Orthorhombic La2Br4ICl from first principles

La2Br4ICl was built from LaBr2I (Cmcm; itself a constructed crystal) by replacing 50% of the I by Cl in an ordered pattern.

Our DFT code relaxed the cell in PBEsol, with our DFT code's soft PAW datasets, plane waves to 420 eV, Gaussian smearing of 0.02 eV. That geometry also served for G0W0@HSE06 (VASP).

Computing times, on virtual CPUs of a shared AMD EPYC server
Method | k-points | One run
PBEsol (our DFT code) | 6×6×3 | 32 s on 1 CPU
r2SCAN (VASP) | 6×6×3 | not given
HSE06 (our DFT code) | 4×4×2 | 73 s on 2 CPUs
HISS (our DFT code) | 4×4×2 | 2.3 min on 1 CPU
G0W0@HSE06 (VASP) | 3×3×1 | not given
evGW0@r2SCAN (VASP) | 3×3×1 | not given
One run is the wall time to compute the 8-atom cell from scratch, at fixed geometry with those k-points, plus any analysis of its bands, orbitals and charges, which differs between methods. Semilocal runs correct the energies, forces and stresses of HSE06 (our DFT code) and HISS (our DFT code) for a coarse k-mesh, and a single run's time leaves them out.

The G0W0@HSE06 gap is rough, as its basis and k-mesh aren't fully converged. Spin-orbit coupling is left out of the properties listed below, though the crystal holds I. The formation energy's elemental references include the Br2 molecule and the I2 molecule.

data_La2Br4ICl
_symmetry_space_group_name_H-M 'Amm2'
_symmetry_Int_Tables_number 38
_cell_length_a 9.168
_cell_length_b 4.211
_cell_length_c 13.366
_cell_angle_alpha 90
_cell_angle_beta 90
_cell_angle_gamma 90
loop_
_atom_site_label
_atom_site_fract_x
_atom_site_fract_y
_atom_site_fract_z
Br1 0.1861 0 0.1471
Br2 0.3158 0 0.8453
Cl1 0.5 0 0.6005
I1 0 0 0.4264
La1 0.5 0 0.2371
La2 0 0 0.7513

At 0 K, PBEsol finds no imaginary vibration at the zone centre. Its PBEsol energy of mixing from LaBr2I and LaBr2Cl in the Cmcm structure is +5 meV/atom.

Band gap (eV): PBEsol gives 2.37, G0W0@HSE06 gives 4.45
Formation energy (eV/atom): PBEsol gives −2.155
Volume per atom (Å³): PBEsol gives 32.25
Mean static permittivity: PBEsol gives 8.7

In PBEsol the gap is nearly direct; the valence edge is mainly I p and Br p; the conduction edge is mainly La d. The self-consistent evGW0@r2SCAN in the program VASP gives a band gap of 5.35 eV. The hybrid HSE06 in our DFT code disagrees on the volume per atom, giving 36.73 Å³. The hybrid HISS in our DFT code disagrees on the volume per atom, giving 35.45 Å³. LDA in the program GPAW has no result, as it didn't converge within the allowed steps. MS-B86bl in the program VASP has no result, as it failed a test of convergence.